Relaxed structures from a DFT study of atomic F adsorbed on Ru(0001) precovered with 9.8 O per nm²

They can include metastable forms and reference structures, such as a clean host or a free molecule. Learned potentials proposed many of the starting structures, and made any amorphous part.

A slab (FO10Ru64), relaxed in rev-vdW-DF2 with the first 32 atoms held:
75
Lattice="10.8425 0 0 -5.4212 9.3898 0 0 0 22.5" pbc="T T F"
Ru 0 1.565 6
Ru 2.711 1.565 6
Ru 5.421 1.565 6
Ru 8.132 1.565 6
Ru -1.355 3.912 6
Ru 1.355 3.912 6
Ru 4.066 3.912 6
Ru 6.777 3.912 6
Ru -2.711 6.26 6
Ru 0 6.26 6
Ru 2.711 6.26 6
Ru 5.421 6.26 6
Ru -4.066 8.607 6
Ru -1.355 8.607 6
Ru 1.355 8.607 6
Ru 4.066 8.607 6
Ru 1.355 0.783 8.138
Ru 4.066 0.783 8.138
Ru 6.777 0.783 8.138
Ru 9.487 0.783 8.138
Ru 0 3.13 8.138
Ru 2.711 3.13 8.138
Ru 5.421 3.13 8.138
Ru 8.132 3.13 8.138
Ru -1.355 5.477 8.138
Ru 1.355 5.477 8.138
Ru 4.066 5.477 8.138
Ru 6.777 5.477 8.138
Ru -2.711 7.825 8.138
Ru 0 7.825 8.138
Ru 2.711 7.825 8.138
Ru 5.421 7.825 8.138
Ru -2.718 6.26 10.236
Ru -0.001 6.263 10.236
Ru -4.079 8.611 10.243
Ru 1.362 8.607 10.24
Ru 0.005 1.558 10.28
Ru 2.707 1.581 10.256
Ru 5.415 1.584 10.256
Ru 8.121 1.562 10.282
Ru -1.358 3.929 10.287
Ru 1.362 3.912 10.282
Ru 4.064 3.903 10.281
Ru 6.762 3.911 10.281
Ru 2.698 6.273 10.305
Ru 5.425 6.269 10.303
Ru -1.359 8.612 10.335
Ru 4.061 8.592 10.266
Ru 1.386 0.792 12.392
Ru 4.064 0.768 12.43
Ru 6.743 0.788 12.392
Ru 9.485 0.858 12.394
Ru -0.08 3.091 12.39
Ru 8.209 3.092 12.395
Ru -1.358 5.519 12.399
Ru 1.339 5.499 12.405
Ru 4.064 5.538 12.383
Ru 6.787 5.499 12.405
Ru -2.714 7.833 12.403
Ru 0.001 7.833 12.4
Ru 2.727 7.798 12.423
Ru 5.398 7.795 12.424
Ru 2.698 3.14 12.479
Ru 5.431 3.142 12.479
O 1.246 3.907 13.609
O 6.885 3.906 13.611
O -4.088 8.608 13.634
O 1.371 8.607 13.639
O 4.064 8.668 13.618
O 2.695 1.531 13.685
O 5.434 1.531 13.683
O 4.065 4.079 13.663
O -2.716 6.279 13.662
O -0.002 6.278 13.662
F -1.351 2.338 14.06

A slab (FO10Ru64), relaxed in rev-vdW-DF2 with the first 32 atoms held:
75
Lattice="10.8425 0 0 -5.4212 9.3898 0 0 0 22.5" pbc="T T F"
Ru 0 1.565 6
Ru 2.711 1.565 6
Ru 5.421 1.565 6
Ru 8.132 1.565 6
Ru -1.355 3.912 6
Ru 1.355 3.912 6
Ru 4.066 3.912 6
Ru 6.777 3.912 6
Ru -2.711 6.26 6
Ru 0 6.26 6
Ru 2.711 6.26 6
Ru 5.421 6.26 6
Ru -4.066 8.607 6
Ru -1.355 8.607 6
Ru 1.355 8.607 6
Ru 4.066 8.607 6
Ru 1.355 0.783 8.138
Ru 4.066 0.783 8.138
Ru 6.777 0.783 8.138
Ru 9.487 0.783 8.138
Ru 0 3.13 8.138
Ru 2.711 3.13 8.138
Ru 5.421 3.13 8.138
Ru 8.132 3.13 8.138
Ru -1.355 5.477 8.138
Ru 1.355 5.477 8.138
Ru 4.066 5.477 8.138
Ru 6.777 5.477 8.138
Ru -2.711 7.825 8.138
Ru 0 7.825 8.138
Ru 2.711 7.825 8.138
Ru 5.421 7.825 8.138
Ru -4.075 8.619 10.249
Ru 0.011 1.579 10.272
Ru 2.688 1.567 10.308
Ru 5.437 1.573 10.25
Ru 8.11 1.568 10.302
Ru -1.352 3.893 10.254
Ru 1.334 3.909 10.268
Ru 4.074 3.907 10.25
Ru 6.771 3.903 10.278
Ru -2.705 6.269 10.272
Ru -0.006 6.252 10.28
Ru 2.715 6.278 10.269
Ru 5.411 6.277 10.296
Ru -1.361 8.604 10.273
Ru 1.376 8.616 10.25
Ru 4.06 8.593 10.266
Ru 6.738 5.467 12.347
Ru 1.415 0.775 12.439
Ru 4.031 0.805 12.367
Ru 6.768 0.812 12.428
Ru 9.464 0.788 12.427
Ru 2.683 3.111 12.423
Ru 5.473 3.124 12.402
Ru 8.078 3.124 12.366
Ru 1.353 5.47 12.43
Ru 4.094 5.498 12.407
Ru -1.371 5.581 12.413
Ru -2.618 7.796 12.413
Ru -0.09 7.762 12.414
Ru 5.422 7.797 12.422
Ru 0 3.134 12.466
Ru 2.705 7.825 12.466
O 0 1.542 13.647
O 5.357 1.548 13.642
O 4.132 3.915 13.604
O -1.493 3.951 13.592
O -3.992 8.543 13.623
O 1.274 8.614 13.619
O 1.353 3.928 13.683
O 2.719 6.246 13.654
O 4.077 8.617 13.665
O -1.367 7.042 13.814
F 6.758 5.473 14.266

A slab (FO10Ru64), relaxed in rev-vdW-DF2 with the first 32 atoms held:
75
Lattice="10.8425 0 0 -5.4212 9.3898 0 0 0 22.5" pbc="T T F"
Ru 0 1.565 6
Ru 2.711 1.565 6
Ru 5.421 1.565 6
Ru 8.132 1.565 6
Ru -1.355 3.912 6
Ru 1.355 3.912 6
Ru 4.066 3.912 6
Ru 6.777 3.912 6
Ru -2.711 6.26 6
Ru 0 6.26 6
Ru 2.711 6.26 6
Ru 5.421 6.26 6
Ru -4.066 8.607 6
Ru -1.355 8.607 6
Ru 1.355 8.607 6
Ru 4.066 8.607 6
Ru 1.355 0.783 8.138
Ru 4.066 0.783 8.138
Ru 6.777 0.783 8.138
Ru 9.487 0.783 8.138
Ru 0 3.13 8.138
Ru 2.711 3.13 8.138
Ru 5.421 3.13 8.138
Ru 8.132 3.13 8.138
Ru -1.355 5.477 8.138
Ru 1.355 5.477 8.138
Ru 4.066 5.477 8.138
Ru 6.777 5.477 8.138
Ru -2.711 7.825 8.138
Ru 0 7.825 8.138
Ru 2.711 7.825 8.138
Ru 5.421 7.825 8.138
Ru 0.007 1.571 10.284
Ru 2.698 1.58 10.261
Ru 5.422 1.572 10.303
Ru 8.127 1.579 10.277
Ru -1.368 3.915 10.252
Ru 1.364 3.901 10.259
Ru 4.05 3.909 10.262
Ru 6.781 3.903 10.252
Ru -2.718 6.262 10.345
Ru -0.006 6.276 10.267
Ru 2.71 6.263 10.303
Ru 5.412 6.273 10.253
Ru -4.075 8.606 10.254
Ru -1.342 8.598 10.267
Ru 1.342 8.604 10.263
Ru 4.078 8.601 10.274
Ru 9.506 0.793 12.346
Ru 1.325 0.798 12.413
Ru 4.085 0.793 12.428
Ru 6.801 0.838 12.37
Ru 0 3.102 12.408
Ru 5.454 3.092 12.432
Ru 8.105 3.093 12.401
Ru -1.369 5.5 12.44
Ru 1.373 5.484 12.431
Ru 4.045 5.527 12.435
Ru 6.793 5.488 12.449
Ru -2.697 7.805 12.44
Ru 2.771 7.822 12.369
Ru 5.37 7.822 12.404
Ru 2.703 3.131 12.464
Ru -0.005 7.824 12.466
O -1.38 3.851 13.617
O 4.093 3.926 13.635
O -4.132 8.614 13.618
O 1.492 8.685 13.589
O 2.704 1.549 13.655
O 1.339 3.912 13.664
O 6.799 3.867 13.676
O 0.026 6.252 13.675
O 5.394 6.3 13.674
O -1.347 8.633 13.679
F 9.486 0.778 14.272

A slab (FO10Ru64), relaxed in rev-vdW-DF2 with the first 32 atoms held:
75
Lattice="10.8425 0 0 -5.4212 9.3898 0 0 0 22.5" pbc="T T F"
Ru 0 1.565 6
Ru 2.711 1.565 6
Ru 5.421 1.565 6
Ru 8.132 1.565 6
Ru -1.355 3.912 6
Ru 1.355 3.912 6
Ru 4.066 3.912 6
Ru 6.777 3.912 6
Ru -2.711 6.26 6
Ru 0 6.26 6
Ru 2.711 6.26 6
Ru 5.421 6.26 6
Ru -4.066 8.607 6
Ru -1.355 8.607 6
Ru 1.355 8.607 6
Ru 4.066 8.607 6
Ru 1.355 0.783 8.138
Ru 4.066 0.783 8.138
Ru 6.777 0.783 8.138
Ru 9.487 0.783 8.138
Ru 0 3.13 8.138
Ru 2.711 3.13 8.138
Ru 5.421 3.13 8.138
Ru 8.132 3.13 8.138
Ru -1.355 5.477 8.138
Ru 1.355 5.477 8.138
Ru 4.066 5.477 8.138
Ru 6.777 5.477 8.138
Ru -2.711 7.825 8.138
Ru 0 7.825 8.138
Ru 2.711 7.825 8.138
Ru 5.421 7.825 8.138
Ru 5.424 1.57 10.24
Ru -2.714 6.255 10.24
Ru -0.006 6.261 10.241
Ru 1.352 8.613 10.241
Ru 0.009 1.56 10.283
Ru 2.705 1.583 10.264
Ru 8.118 1.557 10.264
Ru -1.355 3.929 10.264
Ru 1.359 3.911 10.277
Ru 4.054 3.91 10.262
Ru 6.766 3.918 10.313
Ru 2.71 6.26 10.331
Ru 5.417 6.272 10.262
Ru -4.085 8.603 10.264
Ru -1.354 8.607 10.337
Ru 4.07 8.605 10.277
Ru 8.173 3.106 12.317
Ru 1.374 0.772 12.397
Ru 4.077 0.766 12.432
Ru 6.749 0.813 12.394
Ru 9.476 0.866 12.391
Ru -0.078 3.098 12.392
Ru 5.46 3.13 12.43
Ru 6.796 5.444 12.43
Ru -1.395 5.486 12.393
Ru 1.35 5.484 12.416
Ru 4.061 5.48 12.421
Ru -2.691 7.823 12.432
Ru -0.005 7.828 12.392
Ru 2.702 7.826 12.417
Ru 2.689 3.144 12.479
Ru 5.399 7.837 12.479
O 1.236 3.898 13.631
O -0.016 6.262 13.636
O 1.346 8.62 13.636
O 4.019 8.717 13.631
O 2.694 1.53 13.661
O 5.47 1.583 13.686
O 4.091 3.945 13.663
O -2.702 6.209 13.686
O 5.406 6.221 13.663
O -4.043 8.639 13.661
F 9.353 2.424 14.037

A slab (FO10Ru64), relaxed in rev-vdW-DF2 with the first 32 atoms held:
75
Lattice="10.8425 0 0 -5.4212 9.3898 0 0 0 22.5" pbc="T T F"
Ru 0 1.565 6
Ru 2.711 1.565 6
Ru 5.421 1.565 6
Ru 8.132 1.565 6
Ru -1.355 3.912 6
Ru 1.355 3.912 6
Ru 4.066 3.912 6
Ru 6.777 3.912 6
Ru -2.711 6.26 6
Ru 0 6.26 6
Ru 2.711 6.26 6
Ru 5.421 6.26 6
Ru -4.066 8.607 6
Ru -1.355 8.607 6
Ru 1.355 8.607 6
Ru 4.066 8.607 6
Ru 1.355 0.783 8.138
Ru 4.066 0.783 8.138
Ru 6.777 0.783 8.138
Ru 9.487 0.783 8.138
Ru 0 3.13 8.138
Ru 2.711 3.13 8.138
Ru 5.421 3.13 8.138
Ru 8.132 3.13 8.138
Ru -1.355 5.477 8.138
Ru 1.355 5.477 8.138
Ru 4.066 5.477 8.138
Ru 6.777 5.477 8.138
Ru -2.711 7.825 8.138
Ru 0 7.825 8.138
Ru 2.711 7.825 8.138
Ru 5.421 7.825 8.138
Ru 6.752 3.913 10.25
Ru 0.011 1.577 10.268
Ru 2.703 1.553 10.295
Ru 5.416 1.581 10.281
Ru 8.128 1.576 10.276
Ru -1.346 3.914 10.263
Ru 1.335 3.921 10.303
Ru 4.078 3.914 10.255
Ru 5.409 6.241 10.295
Ru -2.707 6.268 10.281
Ru -0.008 6.257 10.252
Ru 2.719 6.262 10.269
Ru -4.062 8.61 10.257
Ru -1.376 8.617 10.252
Ru 1.351 8.603 10.286
Ru 4.058 8.614 10.262
Ru 5.413 7.799 12.343
Ru 6.848 0.732 12.386
Ru 1.372 0.809 12.432
Ru 4.046 0.759 12.402
Ru 9.416 0.755 12.382
Ru 0.036 3.137 12.429
Ru 2.665 3.115 12.37
Ru 8.114 3.134 12.41
Ru 1.328 5.488 12.41
Ru 4.084 5.495 12.41
Ru 6.739 5.475 12.421
Ru -0.011 7.825 12.421
Ru 2.734 7.908 12.378
Ru 5.406 3.151 12.463
Ru -1.325 5.46 12.485
Ru -2.739 7.852 12.476
O -0.037 1.542 13.605
O 5.471 1.503 13.582
O 3.934 3.893 13.646
O -2.771 6.258 13.648
O 2.741 6.346 13.588
O -1.33 3.84 13.667
O 6.772 3.915 13.676
O 0.057 6.284 13.697
O -4.19 8.603 13.652
O -1.343 8.65 13.685
F 8.153 0.005 14.052
